Relaxed structures: Immm K2PtS2(011) on F-43m GaAs(100)

3 cells of K2PtS2(011) on 4 of GaAs(100), with [3-11] along [01-1]; the film is strained by +4.3% and −3.3% in the plane and +0.0% along its normal. The learned potential PET-MAD placed the film on the substrate, for up to three pairs of terminations. DFT then relaxed up to 6 Å on each side of the interface, with the rest of the substrate held and the rest of the film rigid, and the same atoms of each slab alone.

The interface (32 As, 32 Ga, 24 K, 12 Pt and 24 S atoms), relaxed in r2SCAN+rVV10:
124
Lattice="0 7.9899 0 -7.9899 0 0 0 0 56" pbc="T T F"
Ga 0.001 -0.001 6.547
Ga -3.994 3.994 6.547
As -3.998 1.708 6.642
As -0.006 2.286 6.642
As -0.003 5.703 6.642
As -4.001 6.281 6.642
Ga -5.996 1.995 8.15
Ga -2.002 1.996 8.149
Ga -5.997 5.991 8.149
Ga -2.001 5.99 8.15
As -5.991 3.991 9.596
As -2 3.992 9.597
As -5.995 7.987 9.597
As -1.996 7.986 9.596
Ga -3.995 0 11.005
Ga 0 0 11.005
Ga -3.995 3.995 11.005
Ga 0 3.995 11.005
As -3.995 1.998 12.417
As 0 1.998 12.417
As -3.995 5.992 12.417
As 0 5.992 12.417
Ga -5.992 1.998 13.83
Ga -1.998 1.998 13.83
Ga -5.992 5.992 13.83
Ga -1.998 5.992 13.83
As -5.992 0 15.242
As -1.998 0 15.242
As -5.992 3.995 15.242
As -1.998 3.995 15.242
Ga -3.995 0 16.654
Ga 0 0 16.654
Ga -3.995 3.995 16.654
Ga 0 3.995 16.654
As -3.995 1.998 18.067
As 0 1.998 18.067
As -3.995 5.992 18.067
As 0 5.992 18.067
Ga -5.992 1.998 19.479
Ga -1.998 1.998 19.479
Ga -5.992 5.992 19.479
Ga -1.998 5.992 19.479
As -5.992 0 20.892
As -1.998 0 20.892
As -5.992 3.995 20.892
As -1.998 3.995 20.892
Ga -7.985 0.012 22.316
Ga -4.008 0.005 22.305
Ga -7.98 3.988 22.305
Ga -3.998 3.986 22.311
As -7.947 2.009 23.74
As -4.021 1.992 23.732
As -7.979 5.987 23.706
As -4.037 5.994 23.704
Ga -1.99 1.946 25.092
Ga -2.018 5.955 25.069
Ga -5.976 2.04 25.236
Ga -6.01 6.024 25.176
As -2.382 3.949 26.511
As -1.643 7.931 26.531
As -6.13 0.021 26.681
As -5.885 4.079 26.727
Ga -0.198 4.138 27.325
Ga -3.842 7.755 27.362
K -3.955 3.853 29.334
K -1.181 1.222 29.372
K -6.637 6.565 29.405
S -0.737 4.28 29.786
S -3.598 7.001 29.757
S -6.186 1.696 29.92
Pt -1.59 6.25 30.927
Pt -4.259 0.936 31.056
Pt -6.871 3.611 31.126
S -2.288 0.144 32.209
S -4.932 2.852 32.315
S -7.71 5.587 32.262
K -7.171 0.677 32.822
K -1.832 3.303 32.769
K -4.536 5.984 32.76
K -3.814 1.365 34.907
K -6.478 4.028 34.907
K -1.151 6.691 34.907
S -0.686 1.819 35.439
S -3.35 4.482 35.439
S -6.013 7.146 35.439
Pt -6.718 1.112 36.647
Pt -1.392 3.775 36.647
Pt -4.055 6.438 36.647
S -4.762 0.404 37.849
S -7.425 3.067 37.849
S -2.098 5.73 37.849
K -1.635 0.865 38.386
K -4.298 3.528 38.386
K -6.962 6.191 38.386
K -6.224 1.618 40.528
K -0.898 4.281 40.528
K -3.561 6.945 40.528
S -3.096 2.073 41.06
S -5.76 4.736 41.06
S -0.433 7.399 41.06
Pt -1.138 1.365 42.267
Pt -3.802 4.028 42.267
Pt -6.465 6.692 42.267
S -7.172 0.657 43.47
S -1.845 3.32 43.47
S -4.508 5.984 43.47
K -4.045 1.118 44.007
K -6.708 3.782 44.007
K -1.382 6.445 44.007
K -0.692 1.822 46.1
K -3.355 4.486 46.1
K -6.018 7.149 46.1
S -5.559 2.278 46.651
S -0.233 4.941 46.651
S -2.896 7.604 46.651
Pt -3.606 1.565 47.859
Pt -6.269 4.229 47.859
Pt -0.943 6.892 47.859
S -1.679 0.827 49.082
S -4.342 3.49 49.082
S -7.005 6.153 49.082
K -6.59 1.237 49.494
K -1.264 3.901 49.494
K -3.927 6.564 49.494

The strained slab of Immm K2PtS2(011) alone (24 K, 12 Pt and 24 S atoms), relaxed in r2SCAN+rVV10:
60
Lattice="0 7.9899 0 -7.9899 0 0 0 0 33.6" pbc="T T F"
K -1.309 1.206 6.788
K -3.971 3.87 6.789
K -6.634 6.533 6.788
S -6.218 1.624 7.153
S -0.891 4.288 7.152
S -3.555 6.951 7.153
Pt -4.293 0.887 8.388
Pt -6.956 3.55 8.388
Pt -1.629 6.213 8.388
S -2.345 0.171 9.604
S -5.008 2.834 9.605
S -7.671 5.498 9.605
K -7.206 0.636 10.149
K -1.878 3.298 10.148
K -4.542 5.962 10.15
K -3.854 1.331 12.25
K -6.517 3.995 12.25
K -1.191 6.658 12.25
S -0.726 1.786 12.782
S -3.389 4.449 12.782
S -6.053 7.113 12.782
Pt -6.758 1.079 13.989
Pt -1.431 3.742 13.989
Pt -4.095 6.405 13.989
S -4.801 0.371 15.192
S -7.465 3.034 15.192
S -2.138 5.697 15.192
K -1.675 0.832 15.729
K -4.338 3.495 15.729
K -7.001 6.159 15.729
K -6.264 1.585 17.871
K -0.937 4.248 17.871
K -3.601 6.912 17.871
S -3.136 2.04 18.403
S -5.799 4.703 18.403
S -0.473 7.366 18.403
Pt -1.178 1.332 19.61
Pt -3.841 3.995 19.61
Pt -6.505 6.659 19.61
S -7.211 0.624 20.813
S -1.885 3.287 20.813
S -4.548 5.951 20.813
K -4.085 1.085 21.35
K -6.748 3.749 21.35
K -1.421 6.412 21.35
K -0.731 1.789 23.443
K -3.395 4.453 23.443
K -6.058 7.116 23.443
S -5.599 2.245 23.994
S -0.272 4.908 23.994
S -2.936 7.571 23.994
Pt -3.646 1.532 25.202
Pt -6.309 4.196 25.202
Pt -0.982 6.859 25.202
S -1.718 0.794 26.425
S -4.382 3.457 26.425
S -7.045 6.12 26.425
K -6.63 1.204 26.837
K -1.303 3.868 26.837
K -3.967 6.531 26.837

The interface (32 As, 32 Ga, 24 K, 12 Pt and 24 S atoms), relaxed in r2SCAN+rVV10:
124
Lattice="0 7.9899 0 -7.9899 0 0 0 0 60.48" pbc="T T F"
As -3.993 1.977 7.159
As -7.988 5.972 7.159
Ga -5.493 1.994 8.944
Ga -1.498 5.989 8.944
Ga -2.501 1.994 8.951
Ga -6.496 5.989 8.951
As -5.992 3.991 10.272
As -1.999 3.994 10.27
As -5.993 7.989 10.27
As -1.997 7.986 10.272
Ga 0 0.022 11.703
Ga -3.995 4.017 11.703
Ga -0.001 3.974 11.702
Ga -3.996 7.969 11.702
As -3.995 1.998 13.118
As 0 1.998 13.118
As -3.995 5.992 13.118
As 0 5.992 13.118
Ga -5.992 1.998 14.531
Ga -1.998 1.998 14.531
Ga -5.992 5.992 14.531
Ga -1.998 5.992 14.531
As -5.992 0 15.943
As -1.998 0 15.943
As -5.992 3.995 15.943
As -1.998 3.995 15.943
Ga -3.995 0 17.355
Ga 0 0 17.355
Ga -3.995 3.995 17.355
Ga 0 3.995 17.355
As -3.995 1.998 18.768
As 0 1.998 18.768
As -3.995 5.992 18.768
As 0 5.992 18.768
Ga -5.992 1.998 20.18
Ga -1.998 1.998 20.18
Ga -5.992 5.992 20.18
Ga -1.998 5.992 20.18
As -5.992 0 21.593
As -1.998 0 21.593
As -5.992 3.995 21.593
As -1.998 3.995 21.593
Ga -3.995 0 23.005
Ga 0 0 23.005
Ga -3.995 3.995 23.005
Ga 0 3.995 23.005
As -3.98 1.997 24.408
As -0.038 1.998 24.441
As -7.982 5.989 24.411
As -3.999 5.986 24.439
Ga -5.985 1.996 25.784
Ga -1.974 5.971 25.834
Ga -2.039 1.999 25.909
Ga -6.012 5.98 25.862
As -5.971 0.031 27.234
As -5.965 3.946 27.254
As -1.952 4.02 27.343
As -1.989 7.939 27.302
Ga -7.949 0.434 28.594
Ga -7.906 3.449 28.649
Ga -3.998 4.475 28.623
Ga -4.013 7.481 28.611
As -4.652 5.977 30.296
As -0.134 1.898 30.392
K -5.709 0.688 32.841
K -0.353 3.405 33.226
K -2.971 6.037 33.178
S -2.615 1.125 33.691
S -5.246 3.779 33.679
S -7.906 6.464 33.651
Pt -0.659 0.397 34.87
Pt -3.324 3.058 34.896
Pt -5.978 5.726 34.866
S -6.686 7.686 36.041
S -1.368 2.34 36.091
S -4.036 5.016 36.083
K -3.594 0.135 36.596
K -6.237 2.785 36.595
K -0.907 5.47 36.613
K -0.209 0.848 38.724
K -2.872 3.511 38.724
K -5.535 6.174 38.724
S -5.07 1.302 39.257
S -7.734 3.966 39.257
S -2.407 6.629 39.257
Pt -3.113 0.595 40.464
Pt -5.776 3.258 40.464
Pt -0.449 5.921 40.464
S -3.819 2.55 41.667
S -6.483 5.213 41.667
S -1.156 7.876 41.667
K -6.019 0.348 42.204
K -0.693 3.011 42.204
K -3.356 5.674 42.204
K -2.618 1.101 44.345
K -5.282 3.764 44.345
K -7.945 6.428 44.345
S -7.48 1.556 44.878
S -2.154 4.219 44.878
S -4.817 6.882 44.878
Pt -5.522 0.848 46.085
Pt -0.196 3.511 46.085
Pt -2.859 6.175 46.085
S -3.566 0.14 47.288
S -6.229 2.803 47.288
S -0.902 5.466 47.288
K -0.439 0.601 47.825
K -3.102 3.265 47.825
K -5.766 5.928 47.825
K -5.076 1.305 49.918
K -7.739 3.968 49.918
K -2.412 6.632 49.918
S -1.953 1.761 50.469
S -4.617 4.424 50.469
S -7.28 7.087 50.469
Pt 0 1.048 51.677
Pt -2.664 3.712 51.677
Pt -5.327 6.375 51.677
S -6.063 0.309 52.9
S -0.736 2.973 52.9
S -3.399 5.636 52.9
K -2.984 0.72 53.312
K -5.648 3.384 53.312
K -0.321 6.047 53.312
